Relaxed structures: P21/c ZrO2(11-1) on I-42d AgInTe2(001)

2 cells of ZrO2(11-1) on 2 of AgInTe2(001), with [101] along [100]; the film is strained by −0.8% and −4.4% in the plane and +2.2% along its normal. The learned potential PET-MAD placed the film on the substrate, for up to three pairs of terminations. DFT then relaxed up to 6 Å on each side of the interface, with the rest of the substrate held and the rest of the film rigid, and the same atoms of each slab alone.

The interface (14 Ag, 14 In, 96 O, 28 Te and 48 Zr atoms), relaxed in r2SCAN+rVV10:
200
Lattice="6.4964 0 0 0 12.9928 0 0 0 56" pbc="T T F"
Te 4.595 5.431 7.081
Te 4.595 11.927 7.081
Ag 4.149 3.596 8.945
Ag 4.149 10.092 8.945
In 5.988 6.089 9.243
In 5.988 12.585 9.243
Te 1.646 4.731 10.386
Te 1.646 11.228 10.386
Te 4.761 1.645 10.704
Te 4.761 8.142 10.704
Ag 3.062 6.338 12.143
Ag 3.062 12.835 12.143
In 0.046 3.262 12.174
In 0.046 9.759 12.174
Te 1.624 1.596 13.739
Te 4.872 4.9 13.739
Te 1.624 8.093 13.739
Te 4.872 11.396 13.739
Ag 0 0 15.325
In 3.248 3.248 15.325
Ag 0 6.496 15.325
In 3.248 9.745 15.325
Te 4.9 1.624 16.911
Te 1.596 4.872 16.911
Te 4.9 8.12 16.911
Te 1.596 11.369 16.911
In 3.248 0 18.498
Ag 0 3.248 18.498
In 3.248 6.496 18.498
Ag 0 9.745 18.498
Te 1.624 1.652 20.084
Te 4.872 4.845 20.084
Te 1.624 8.148 20.084
Te 4.872 11.341 20.084
In 0 0 21.67
Ag 3.248 3.248 21.67
In 0 6.496 21.67
Ag 3.248 9.745 21.67
Te 4.845 1.624 23.257
Te 1.652 4.872 23.257
Te 4.845 8.12 23.257
Te 1.652 11.369 23.257
Ag 3.51 6.228 24.767
In 6.437 9.788 24.814
Ag 2.916 0.322 24.872
In 6.468 3.264 24.906
Te 4.946 11.65 26.127
Te 1.89 8.098 26.182
Te 1.387 1.678 26.748
Te 4.994 4.973 26.679
In 3.795 9.582 27.789
In 2.9 3.69 27.954
Te 1.563 6.423 28.449
Ag 6.373 10.98 28.354
Ag 5.574 7.706 28.452
Te 2.38 11.809 28.822
O 3.046 3.151 30.036
O 6.442 9.612 30.275
O 5.925 2.24 30.602
O 1.323 5.282 30.81
O 2.748 8.714 30.759
O 4.8 11.816 30.902
O 4.875 7.485 31.005
O 1.594 1.043 31.143
Zr 1.285 3.111 31.135
Zr 4.608 9.664 31.132
Zr 2.894 6.765 31.364
Zr 6.174 0.243 31.48
O 4.198 5.144 31.467
Zr 2.883 12.512 31.617
Zr 4.421 3.115 31.72
Zr 6.092 6.047 31.722
Zr 1.204 9.649 31.801
O 0.921 11.688 31.969
O 4.252 1.003 32.178
O 1.024 7.472 32.202
O 6.273 4.022 32.432
O 3.128 10.575 32.453
O 2.486 3.167 32.728
O 5.729 9.53 32.81
O 6.415 0.77 33.442
O 3.209 7.125 33.393
O 5.839 6.328 33.792
O 2.617 12.867 33.831
O 4.625 2.938 33.997
O 1.437 9.406 34.05
Zr 1.263 7.265 34.349
Zr 4.495 0.778 34.36
O 1.505 5.205 34.387
O 4.794 11.716 34.399
Zr 6.096 4.311 34.639
Zr 2.864 10.843 34.615
Zr 2.758 3.654 34.783
Zr 6.018 10.142 34.775
O 0.858 2.784 35.035
O 4.104 9.279 35.047
Zr 1.151 0.739 35.087
Zr 4.387 7.255 35.079
O 4.199 5.075 35.392
O 0.957 11.577 35.387
O 3.038 1.669 35.634
O 6.288 8.126 35.617
O 5.725 0.8 35.99
O 2.477 7.296 35.99
O 6.357 4.805 36.659
O 3.109 11.301 36.659
O 2.536 3.945 37.036
O 5.784 10.441 37.036
O 1.372 0.536 37.26
O 4.62 7.032 37.26
Zr 4.431 4.864 37.577
Zr 1.183 11.36 37.577
O 4.707 2.824 37.662
O 1.459 9.321 37.662
Zr 2.799 1.966 37.871
Zr 6.047 8.462 37.871
Zr 5.952 1.251 38.013
Zr 2.704 7.747 38.013
O 4.043 0.393 38.225
O 0.795 6.889 38.225
Zr 1.073 4.85 38.307
Zr 4.321 11.347 38.307
O 0.883 2.682 38.624
O 4.131 9.178 38.624
O 2.967 5.766 38.848
O 6.215 12.262 38.848
O 5.642 4.905 39.228
O 2.394 11.402 39.228
O 3.026 2.414 39.897
O 6.274 8.911 39.897
O 5.702 1.554 40.274
O 2.453 8.05 40.274
O 1.289 4.641 40.498
O 4.537 11.138 40.498
Zr 1.1 2.473 40.815
Zr 4.348 8.969 40.815
O 1.376 0.433 40.9
O 4.624 6.93 40.9
Zr 2.716 6.071 41.109
Zr 5.964 12.567 41.109
Zr 5.87 5.356 41.251
Zr 2.622 11.853 41.251
Zr 4.238 2.459 41.545
O 3.961 4.498 41.463
Zr 0.99 8.956 41.545
O 0.712 10.995 41.463
O 4.048 0.291 41.862
O 0.8 6.787 41.862
O 6.132 3.374 42.086
O 2.884 9.871 42.086
O 2.311 2.514 42.466
O 5.559 9.011 42.466
O 6.192 0.023 43.135
O 2.943 6.52 43.135
O 5.619 5.659 43.512
O 2.371 12.156 43.512
O 4.462 2.24 43.733
O 1.214 8.736 43.733
Zr 4.272 0.075 44.039
Zr 1.024 6.572 44.039
O 1.313 4.543 44.08
O 4.561 11.039 44.08
Zr 5.9 3.668 44.344
Zr 2.652 10.165 44.344
Zr 2.562 2.995 44.509
Zr 5.81 9.492 44.509
O 0.651 2.104 44.724
O 3.9 8.601 44.724
Zr 0.909 0.046 44.769
Zr 4.158 6.543 44.769
O 4.011 4.388 45.1
O 0.763 10.885 45.1
O 2.818 0.966 45.322
O 6.066 7.462 45.322
O 5.472 0.15 45.725
O 2.224 6.647 45.725
O 6.199 4.196 46.346
O 2.95 10.693 46.346
O 2.346 3.241 46.701
O 5.594 9.738 46.701
O 4.404 6.312 46.906
O 1.155 12.808 46.906
Zr 2.557 1.258 47.419
Zr 4.249 4.194 47.392
Zr 5.806 7.755 47.419
Zr 1.001 10.691 47.392
O 4.484 2.139 47.518
O 1.236 8.635 47.518
Zr 5.775 0.548 47.716
Zr 2.526 7.044 47.716
Zr 0.801 4.163 48.02
Zr 4.049 10.66 48.02
O 0.566 6.321 48.127
O 3.814 12.817 48.127
O 0.832 1.923 48.395
O 4.08 8.419 48.395
O 2.699 5.096 48.486
O 5.947 11.593 48.486
O 5.545 4.204 48.896
O 2.296 10.7 48.896

The strained slab of P21/c ZrO2(11-1) alone (96 O and 48 Zr atoms), relaxed in r2SCAN+rVV10:
144
Lattice="6.4964 0 0 0 12.9928 0 0 0 32" pbc="T T F"
O 3.171 3.084 6.677
O 6.42 9.581 6.677
O 6.01 2.181 7.073
O 2.762 8.678 7.073
O 1.384 5.341 7.178
O 4.632 11.838 7.178
O 1.647 0.952 7.429
O 4.895 7.449 7.429
Zr 1.409 3.114 7.548
Zr 4.657 9.61 7.549
Zr 6.187 0.23 7.84
Zr 2.939 6.726 7.84
O 4.229 5.139 8.056
Zr 6.151 6.019 8.138
O 0.981 11.635 8.059
Zr 2.902 12.515 8.138
Zr 4.458 3.079 8.168
Zr 1.21 9.576 8.169
O 4.313 0.959 8.652
O 1.065 7.456 8.651
O 6.367 4.029 8.867
O 3.119 10.525 8.867
O 2.517 3.063 9.222
O 5.765 9.559 9.223
O 0 0.641 9.833
O 3.248 7.137 9.833
O 5.899 6.313 10.233
O 2.651 12.81 10.233
O 4.703 2.882 10.474
O 1.456 9.379 10.474
Zr 4.557 0.736 10.793
O 1.576 5.174 10.827
Zr 1.309 7.232 10.793
O 4.824 11.671 10.826
Zr 6.154 4.281 11.05
Zr 2.906 10.777 11.05
Zr 2.813 3.609 11.221
Zr 6.062 10.105 11.221
Zr 1.194 0.708 11.518
O 0.903 2.739 11.48
Zr 4.442 7.204 11.518
O 4.151 9.235 11.48
O 4.254 5.043 11.818
O 1.005 11.539 11.818
O 3.086 1.601 12.059
O 6.334 8.097 12.059
O 5.777 0.76 12.423
O 2.529 7.256 12.423
O 6.41 4.765 13.091
O 3.162 11.261 13.091
O 2.589 3.905 13.469
O 5.837 10.401 13.469
O 1.424 0.496 13.692
O 4.672 6.992 13.692
Zr 4.483 4.824 14.01
Zr 1.235 11.32 14.01
O 4.759 2.784 14.095
O 1.511 9.281 14.095
Zr 2.851 1.926 14.304
Zr 6.099 8.422 14.304
Zr 6.005 1.211 14.446
Zr 2.757 7.707 14.446
O 4.096 0.353 14.658
Zr 1.125 4.81 14.74
O 0.848 6.849 14.658
Zr 4.373 11.307 14.74
O 0.935 2.642 15.057
O 4.183 9.138 15.057
O 3.019 5.726 15.281
O 6.268 12.222 15.281
O 5.694 4.865 15.661
O 2.446 11.362 15.661
O 3.079 2.374 16.329
O 6.327 8.87 16.329
O 5.754 1.514 16.707
O 2.506 8.01 16.707
O 1.341 4.601 16.93
O 4.59 11.098 16.93
Zr 1.152 2.433 17.248
Zr 4.401 8.929 17.248
O 1.429 0.393 17.332
O 4.677 6.89 17.332
Zr 2.768 6.031 17.541
Zr 6.017 12.527 17.541
Zr 5.922 5.316 17.684
Zr 2.674 11.813 17.684
O 4.013 4.458 17.896
O 0.765 10.955 17.896
Zr 4.29 2.419 17.978
Zr 1.042 8.916 17.978
O 4.1 0.251 18.295
O 0.852 6.747 18.295
O 6.185 3.335 18.518
O 2.937 9.831 18.518
O 2.364 2.474 18.898
O 5.612 8.971 18.898
O 2.996 6.479 19.567
O 6.244 12.976 19.567
O 5.671 5.619 19.945
O 2.423 12.116 19.945
O 4.514 2.2 20.166
O 1.266 8.696 20.166
Zr 4.324 0.035 20.471
O 1.365 4.503 20.513
Zr 1.076 6.532 20.471
O 4.614 10.999 20.513
Zr 5.953 3.628 20.776
Zr 2.705 10.125 20.776
Zr 2.614 2.955 20.941
Zr 5.862 9.452 20.941
Zr 0.962 0.006 21.201
O 0.704 2.064 21.157
Zr 4.21 6.503 21.201
O 3.952 8.561 21.157
O 4.063 4.348 21.533
O 0.815 10.845 21.533
O 2.87 0.926 21.754
O 6.119 7.422 21.754
O 5.525 0.11 22.158
O 2.276 6.607 22.158
O 6.251 4.156 22.778
O 3.003 10.653 22.778
O 2.398 3.201 23.134
O 5.647 9.697 23.134
O 4.456 6.272 23.338
O 1.208 12.768 23.338
Zr 4.301 4.154 23.825
Zr 1.053 10.65 23.825
Zr 2.61 1.218 23.852
Zr 5.858 7.715 23.852
O 4.537 2.099 23.951
O 1.289 8.595 23.951
Zr 5.827 0.508 24.148
Zr 2.579 7.004 24.148
Zr 0.853 4.123 24.453
Zr 4.101 10.62 24.453
O 0.618 6.281 24.559
O 3.866 12.777 24.559
O 0.885 1.883 24.828
O 4.133 8.379 24.828
O 2.751 5.056 24.918
O 6 11.553 24.918
O 5.597 4.164 25.328
O 2.349 10.66 25.328
